Relaxed surfaces of Mn2SiN3 (Cmc21)

Miller indices refer to the conventional cell with roughly a = 9.6 Å, b = 5.5 Å, c = 5.0 Å. A slab's termination, or an adsorbate's site, needn't be the most stable one. Unless it was free, the lattice is the bulk crystal's, which may come from another functional.

A (001) slab (12 Mn, 18 N and 6 Si atoms, net moment 1.2 μB), relaxed in r2SCAN with the first 12 atoms held:
36
Lattice="5.6971 0 0 -2.8011 4.9609 0 0 0 26.2244" pbc="T T F"
N 2.526 4.327 11.695
N 2.155 0.801 11.877
N -0.362 2.27 11.877
Mn 3.281 2.459 12.099
Mn 0.528 4.066 12.099
Si 0.457 0.782 12.252
N 0.37 0.634 13.973
N 3.258 2.691 14.155
N 0.741 4.16 14.155
Mn 2.368 0.895 14.376
Mn -0.385 2.502 14.376
Si 2.44 4.179 14.529
N 2.449 4.371 7.249
Mn 3.306 2.532 7.581
N 2.22 0.769 7.696
N -0.339 2.344 7.725
Mn 0.639 4.083 7.699
Si 0.461 0.771 7.777
N 0.4 0.602 9.532
N 0.77 4.12 9.654
Mn 2.354 0.854 9.772
Mn -0.386 2.438 9.787
N 3.286 2.622 9.827
Si 2.473 4.137 9.998
N 2.517 4.319 16.289
N 2.131 0.762 16.463
N -0.359 2.245 16.466
Mn 3.289 2.384 16.597
Mn 0.492 4.041 16.58
Si 0.455 0.776 16.843
N 0.355 0.6 18.626
N 0.727 4.127 18.722
Mn 2.427 0.849 18.822
Mn -0.46 2.517 18.832
Si 2.397 4.091 18.754
N 3.235 2.666 18.872
